Relaxed surfaces of Be4Te5Cd (P-4m2)

Miller indices refer to the conventional cell with roughly a = 4.1 Å, c = 59.2 Å. A slab's termination, or an adsorbate's site, needn't be the most stable one. Unless it was free, the lattice is the bulk crystal's, which may come from another functional.

A (100) slab (48 Be, 12 Cd and 60 Te atoms), relaxed in r2SCAN+rVV10 with the first 40 atoms held:
120
Lattice="4.0732 0 0 0 59.2391 0 0 0 24.5629" pbc="T T F"
Cd 2.037 3.25 11.263
Te 0 5.138 11.263
Cd 2.037 9.751 11.263
Te 0 11.637 11.263
Be 2.037 15.772 11.263
Te 0 17.156 11.263
Be 2.037 21.31 11.263
Te 0 22.695 11.263
Be 2.037 26.85 11.263
Te 0 28.235 11.263
Be 2.037 32.389 11.263
Te 0 33.774 11.263
Be 2.037 37.929 11.263
Te 0 39.313 11.263
Be 2.037 43.468 11.263
Te 0 44.853 11.263
Cd 2.037 49.488 11.263
Te 0 51.375 11.263
Cd 2.037 55.989 11.263
Te 0 57.876 11.263
Be 0 0 13.3
Te 2.037 1.364 13.3
Be 0 6.501 13.3
Te 2.037 7.864 13.3
Be 0 12.994 13.3
Te 2.037 14.386 13.3
Be 0 18.541 13.3
Te 2.037 19.926 13.3
Be 0 24.08 13.3
Te 2.037 25.465 13.3
Be 0 29.62 13.3
Te 2.037 31.004 13.3
Be 0 35.159 13.3
Te 2.037 36.544 13.3
Be 0 40.698 13.3
Te 2.037 42.083 13.3
Be 0 46.245 13.3
Te 2.037 47.602 13.3
Be 0 52.738 13.3
Te 2.037 54.102 13.3
Te 0 5.312 6.987
Te 0 11.856 7.006
Te 0 51.552 6.984
Te 0 58.049 6.985
Te 0 17.233 7.12
Te 0 22.779 7.117
Te 0 28.319 7.117
Te 0 33.86 7.116
Te 0 39.398 7.115
Te 0 44.895 7.098
Cd 2.037 3.635 7.624
Cd 2.037 10.174 7.642
Cd 2.037 49.875 7.613
Cd 2.037 56.372 7.621
Be 2.037 16.144 7.739
Be 2.037 21.688 7.728
Be 2.037 27.23 7.729
Be 2.037 32.769 7.728
Be 2.037 38.308 7.726
Be 2.037 43.814 7.715
Te 2.037 1.366 9.138
Be 0 6.471 9.119
Te 2.037 7.881 9.128
Te 2.037 47.606 9.128
Be 0 52.702 9.123
Te 2.037 54.105 9.137
Be 0 59.202 9.121
Be 0 12.956 9.166
Be 0 18.514 9.208
Be 0 24.056 9.211
Be 0 29.596 9.211
Be 0 35.135 9.211
Be 0 40.669 9.213
Be 0 46.221 9.168
Te 2.037 14.351 9.286
Te 2.037 19.894 9.277
Te 2.037 25.435 9.277
Te 2.037 30.975 9.277
Te 2.037 36.515 9.277
Te 2.037 42.044 9.284
Te 0 5.065 15.331
Te 0 11.498 15.285
Te 0 17.118 15.291
Te 0 22.665 15.287
Te 0 28.205 15.286
Te 0 33.745 15.286
Te 0 39.287 15.288
Te 0 44.874 15.318
Te 0 51.316 15.331
Te 0 57.808 15.332
Be 2.037 15.736 15.357
Be 2.037 21.286 15.352
Be 2.037 26.826 15.352
Be 2.037 32.366 15.352
Be 2.037 37.907 15.352
Be 2.037 43.473 15.355
Cd 2.037 49.368 15.543
Cd 2.037 3.116 15.554
Cd 2.037 9.574 15.567
Cd 2.037 55.859 15.553
Be 0 13.305 16.818
Be 0 18.916 16.835
Be 0 24.46 16.835
Be 0 30 16.835
Be 0 35.54 16.835
Be 0 41.09 16.83
Be 0 0.324 16.965
Be 0 6.804 16.978
Be 0 46.625 16.96
Be 0 53.071 16.965
Te 2.037 14.413 17.421
Te 2.037 20.007 17.444
Te 2.037 25.55 17.446
Te 2.037 31.09 17.446
Te 2.037 36.63 17.446
Te 2.037 42.181 17.44
Te 2.037 1.34 17.744
Te 2.037 54.086 17.745
Te 2.037 7.817 17.764
Te 2.037 47.62 17.753

A (001) slab (32 Be, 8 Cd and 40 Te atoms), relaxed in r2SCAN+rVV10:
80
Lattice="5.7603 0 0 0 5.7603 0 0 0 73.6191" pbc="T T F"
Be 0 0 8.548
Te 1.568 1.568 8.505
Te 4.192 4.192 8.505
Cd 2.88 0 10.443
Cd 0 2.88 10.443
Te 4.323 1.437 12.338
Te 1.437 4.323 12.338
Be 0 0 13.704
Be 2.88 2.88 13.699
Te 1.441 1.441 15.066
Te 4.319 4.319 15.066
Cd 2.88 0 16.952
Cd 0 2.88 16.952
Te 4.32 1.44 18.838
Te 1.44 4.32 18.838
Be 0 0 20.194
Be 2.88 2.88 20.194
Te 1.44 1.44 21.586
Te 4.32 4.32 21.586
Be 2.88 0 22.971
Be 0 2.88 22.971
Te 4.32 1.44 24.355
Te 1.44 4.32 24.355
Be 0 0 25.738
Be 2.88 2.88 25.738
Te 1.44 1.44 27.122
Te 4.32 4.32 27.122
Be 2.88 0 28.506
Be 0 2.88 28.506
Te 4.32 1.44 29.89
Te 1.44 4.32 29.89
Be 0 0 31.274
Be 2.88 2.88 31.274
Te 1.44 1.44 32.658
Te 4.32 4.32 32.658
Be 2.88 0 34.042
Be 0 2.88 34.042
Te 4.32 1.44 35.426
Te 1.44 4.32 35.426
Be 0 0 36.81
Be 2.88 2.88 36.81
Te 1.44 1.44 38.193
Te 4.32 4.32 38.193
Be 2.88 0 39.577
Be 0 2.88 39.577
Te 4.32 1.44 40.961
Te 1.44 4.32 40.961
Be 0 0 42.345
Be 2.88 2.88 42.345
Te 1.44 1.44 43.729
Te 4.32 4.32 43.729
Be 2.88 0 45.113
Be 0 2.88 45.113
Te 4.32 1.44 46.497
Te 1.44 4.32 46.497
Be 0 0 47.881
Be 2.88 2.88 47.881
Te 1.44 1.44 49.265
Te 4.32 4.32 49.265
Be 2.88 0 50.649
Be 0 2.88 50.649
Te 4.32 1.44 52.033
Te 1.44 4.32 52.033
Be 0 0 53.426
Be 2.88 2.88 53.425
Te 1.44 1.44 54.781
Te 4.32 4.32 54.781
Cd 2.88 0 56.667
Cd 0 2.88 56.667
Te 4.321 1.439 58.553
Te 1.439 4.321 58.553
Be 0 0 59.92
Be 2.88 2.88 59.915
Te 1.443 1.443 61.281
Te 4.318 4.318 61.281
Cd 2.88 0 63.176
Cd 0 2.88 63.176
Te 4.449 1.312 65.114
Be 2.88 2.88 65.071
Te 1.312 4.449 65.114

A (101) slab (48 Be, 12 Cd and 60 Te atoms), relaxed in r2SCAN+rVV10 with the first 44 atoms held:
120
Lattice="4.0732 0 0 0 59.3789 0 0 0 26.7224" pbc="T T F"
Be 2.037 15.315 11.254
Te 0 16.697 11.349
Be 0 45.857 11.312
Te 2.037 47.21 11.405
Be 2.037 20.841 11.634
Te 0 22.223 11.729
Be 0 52.334 11.758
Te 2.037 53.695 11.851
Be 2.037 26.367 12.013
Te 0 27.749 12.108
Be 0 58.82 12.203
Te 2.037 0.801 12.297
Be 2.037 31.894 12.393
Te 0 33.276 12.488
Be 0 5.927 12.649
Te 2.037 7.287 12.743
Be 2.037 37.42 12.773
Te 0 38.802 12.868
Be 0 12.404 13.095
Te 2.037 13.793 13.19
Be 2.037 42.946 13.153
Te 0 44.328 13.248
Be 0 17.938 13.475
Te 2.037 19.32 13.57
Cd 2.037 48.952 13.566
Te 0 50.835 13.696
Be 0 23.464 13.855
Te 2.037 24.846 13.95
Cd 2.037 55.438 14.012
Te 0 57.32 14.142
Be 0 28.991 14.235
Te 2.037 30.373 14.33
Cd 2.037 2.544 14.458
Te 0 4.427 14.588
Be 0 34.517 14.615
Te 2.037 35.899 14.71
Cd 2.037 9.03 14.904
Te 0 10.911 15.034
Be 0 40.044 14.995
Te 2.037 41.425 15.09
Be 2.037 15.036 15.317
Te 0 16.417 15.412
Be 0 45.578 15.376
Te 2.037 46.931 15.469
Te 0 17.036 7.231
Te 2.037 54.158 7.346
Te 0 22.594 7.592
Be 2.037 15.936 7.75
Te 2.037 1.097 7.841
Te 0 28.117 7.975
Be 0 53.118 8.005
Be 2.037 21.474 8.123
Te 2.037 7.503 8.22
Te 0 33.641 8.355
Be 0 0.036 8.543
Be 2.037 26.991 8.507
Te 0 39.162 8.732
Be 2.037 32.514 8.888
Be 0 6.436 8.957
Te 2.037 13.957 9.083
Te 0 44.702 9.134
Be 2.037 38.034 9.266
Be 0 18.21 9.418
Te 2.037 19.569 9.541
Te 0 51.224 9.507
Be 0 12.799 9.558
Be 2.037 43.559 9.659
Be 0 23.726 9.782
Cd 2.037 55.642 9.793
Te 2.037 25.093 9.931
Cd 2.037 49.418 9.863
Te 0 57.558 10.063
Cd 2.037 2.696 10.177
Be 0 29.249 10.156
Te 2.037 30.618 10.313
Te 0 4.627 10.511
Be 0 34.773 10.535
Cd 2.037 9.044 10.567
Te 2.037 36.143 10.693
Be 0 40.291 10.912
Te 0 10.994 10.987
Te 2.037 41.664 11.07
Be 2.037 20.537 15.727
Te 0 21.918 15.732
Be 0 51.941 15.986
Te 2.037 53.372 15.994
Be 2.037 26.063 16.096
Te 0 27.442 16.12
Te 2.037 0.518 16.448
Be 0 58.496 16.385
Be 2.037 31.592 16.473
Te 0 32.97 16.501
Be 0 5.648 16.828
Te 2.037 7.034 16.911
Be 2.037 37.125 16.852
Te 0 38.502 16.882
Be 0 18.093 17.071
Be 0 12.297 17.203
Te 2.037 13.648 17.241
Be 2.037 42.694 17.239
Te 0 44.075 17.288
Be 0 23.596 17.409
Te 2.037 19.154 17.735
Cd 2.037 55.531 17.658
Be 0 29.127 17.792
Cd 2.037 48.689 17.787
Te 0 50.56 17.905
Cd 2.037 2.694 18.104
Te 2.037 24.641 18.091
Be 0 34.658 18.17
Te 0 57.17 18.405
Cd 2.037 9.312 18.484
Te 2.037 30.171 18.472
Be 0 40.204 18.545
Te 0 4.313 18.857
Te 2.037 35.701 18.851
Be 0 45.769 19.019
Te 0 10.914 19.229
Te 2.037 41.243 19.222
Te 2.037 46.689 19.833

A (102) slab (48 Be, 12 Cd and 60 Te atoms), relaxed in r2SCAN+rVV10 with the first 40 atoms held:
120
Lattice="4.0732 0 0 0 59.7966 0 0 0 26.0536" pbc="T T F"
Be 2.037 36.743 11.225
Be 0 51.691 11.225
Cd 2.037 8.273 11.422
Be 0 22.746 11.356
Te 0 38.115 11.414
Te 2.037 53.042 11.411
Te 2.037 24.118 11.545
Te 0 10.142 11.679
Be 2.037 42.23 11.98
Be 0 28.234 12.111
Be 0 58.132 12.111
Be 2.037 14.237 12.242
Te 0 43.603 12.169
Te 2.037 29.606 12.3
Te 2.037 59.483 12.297
Te 0 15.609 12.431
Cd 2.037 48.194 12.8
Be 0 33.721 12.866
Be 0 4.776 12.997
Be 2.037 19.724 12.996
Te 2.037 35.093 13.054
Te 0 50.063 13.057
Te 2.037 6.126 13.182
Te 0 21.096 13.185
Be 0 39.209 13.62
Cd 2.037 54.634 13.686
Be 2.037 25.212 13.751
Te 2.037 40.581 13.809
Be 0 11.208 13.881
Te 0 26.584 13.94
Te 0 56.504 13.943
Te 2.037 12.587 14.071
Be 0 44.704 14.376
Be 2.037 30.7 14.506
Cd 2.037 1.278 14.571
Be 0 16.703 14.637
Te 2.037 46.048 14.561
Te 0 32.072 14.694
Te 0 3.147 14.828
Te 2.037 18.075 14.825
Te 2.037 53.824 6.934
Te 0 38.76 7.3
Te 2.037 24.765 7.432
Te 0 10.902 7.517
Be 0 52.744 7.523
Be 2.037 37.633 7.74
Te 2.037 0.241 7.814
Be 0 23.637 7.872
Te 0 44.174 7.999
Cd 2.037 9.216 8.054
Te 2.037 30.228 8.161
Te 0 16.231 8.293
Be 2.037 43.025 8.475
Be 0 58.932 8.462
Be 0 29.066 8.626
Te 2.037 6.57 8.845
Be 2.037 15.069 8.77
Te 2.037 35.571 8.936
Te 0 50.757 8.897
Te 0 21.574 9.067
Cd 2.037 48.937 9.12
Be 0 34.421 9.354
Be 0 5.483 9.454
Be 2.037 20.423 9.485
Cd 2.037 55.119 9.49
Be 0 39.739 9.589
Be 2.037 25.749 9.718
Be 0 11.748 9.806
Te 2.037 41.081 9.812
Te 0 27.097 9.934
Te 0 57.01 9.886
Te 2.037 13.104 10.078
Be 0 45.179 10.249
Cd 2.037 1.639 10.268
Be 2.037 31.165 10.435
Te 2.037 46.582 10.408
Be 0 17.167 10.564
Te 0 32.539 10.693
Te 0 3.562 10.765
Te 2.037 18.541 10.825
Be 2.037 36.151 15.326
Te 0 37.539 15.37
Be 0 51.016 15.425
Be 0 22.154 15.456
Te 2.037 23.541 15.499
Te 2.037 52.436 15.519
Te 0 9.481 15.592
Cd 2.037 7.528 15.752
Be 2.037 41.689 16.059
Be 0 27.671 16.186
Te 0 43.068 16.173
Be 2.037 13.666 16.317
Te 2.037 29.035 16.276
Be 0 57.529 16.263
Te 0 15.031 16.41
Te 2.037 58.903 16.396
Be 0 33.319 16.923
Cd 2.037 47.645 17.005
Be 2.037 19.323 17.052
Te 2.037 34.649 17.14
Be 0 4.265 17.218
Be 0 39.105 17.157
Te 0 49.501 17.239
Te 0 20.653 17.271
Be 2.037 25.098 17.293
Cd 2.037 54.481 17.331
Be 0 11.048 17.379
Te 2.037 5.568 17.61
Te 2.037 40.102 17.912
Te 0 26.094 18.047
Be 2.037 30.672 18.03
Be 0 44.64 18.018
Te 2.037 12.048 18.145
Cd 2.037 1.152 18.225
Be 0 16.673 18.16
Te 0 56.059 18.184
Te 0 31.642 18.758
Te 2.037 17.644 18.887
Te 2.037 45.502 18.894
Te 0 2.678 19.098
